CsSiO6I (P312)

CsSiO6I was modelled from CsGeO6I (P312; itself a constructed crystal) by replacing Ge by Si.

Our DFT code relaxed the cell in HSE06, with our DFT code's soft PAW datasets, plane waves to 420 eV, Gaussian smearing of 0.02 eV. A copy was also relaxed with r2SCAN (our DFT code), the hybrid PBE0+SOC (our DFT code) and the machine-learned potential SevenNet-0.

Computing times, on virtual CPUs of a shared AMD EPYC server
Method | k-points | One run
HSE06 (our DFT code) | 6×6×4 | 68 s on 2 CPUs
r2SCAN (our DFT code) | 6×6×4 | 34 s on 1 CPU
mBEEF (VASP) | 6×6×4 | not given
LAK (VASP) | 6×6×4 | not given
PBE0+SOC (our DFT code) | 4×4×3 | 4.1 min on 2 CPUs
SevenNet-0 | n/a | under 1 s on 1 CPU
One run is the wall time to compute the 9-atom cell from scratch, at fixed geometry with those k-points, plus any analysis of its bands, orbitals and charges, which differs between methods. Semilocal runs correct the energies, forces and stresses of PBE0+SOC (our DFT code) for a coarse k-mesh, and a single run's time leaves them out.

The formation energy's elemental references include the I2 molecule. PBE0 is a global hybrid on PBE. PBE0 typically makes a semiconductor's gap 0.5 eV too wide.

Property | Method and value
Band gap (eV) | HSE06 gives 4.93, r2SCAN gives 3.60, PBE0+SOC gives 5.70
Formation energy (eV/atom) | HSE06 gives −1.371, r2SCAN gives −1.509, SevenNet-0 gives −1.435
Volume per atom (Å³) | HSE06 gives 15.87, r2SCAN gives 15.89, PBE0+SOC gives 15.86, SevenNet-0 gives 16.43
Bulk modulus (GPa) | PBE0+SOC gives 67, SevenNet-0 gives 53
Harmonic-mean electron mass (m_e) | r2SCAN gives 0.676
Shear modulus (GPa) | PBE0+SOC gives 33, SevenNet-0 gives 26
Debye temperature from elasticity (K) | PBE0+SOC gives 359, SevenNet-0 gives 321

In HSE06 the gap is indirect. The cohesive energies that follow leave out zero-point motion and spin-orbit coupling. Auxiliary-field quantum Monte Carlo (AFQMC, in our DFT code with VASP) gives a cohesive energy of 4.09 ± 0.08 eV/atom at the HSE06 geometry, while PBEsol gives 4.54, r2SCAN gives 4.12, Hartree-Fock gives 1.87 and the RPA on Hartree-Fock's orbitals gives 3.62.

At 0 K, HSE06 finds no imaginary vibration at the zone centre.

The crystal is trigonal (P312). Its primitive cell in extended XYZ format, in Å:
9
Lattice="4.8869 0 0 -2.4435 4.2322 0 0 0 6.9042" pbc="T T T"
O -0.564 4.182 4.484
O -0.896 1.653 4.484
O 1.46 2.63 4.484
O -1.46 2.63 2.42
O 0.564 4.182 2.42
O 0.896 1.653 2.42
Si 0 2.821 3.452
I 2.443 1.411 3.452
Cs 0 0 0

Cs has 6 O at 3.06 Å; Si has 6 O at 1.80 Å; I has 6 O at 1.88 Å.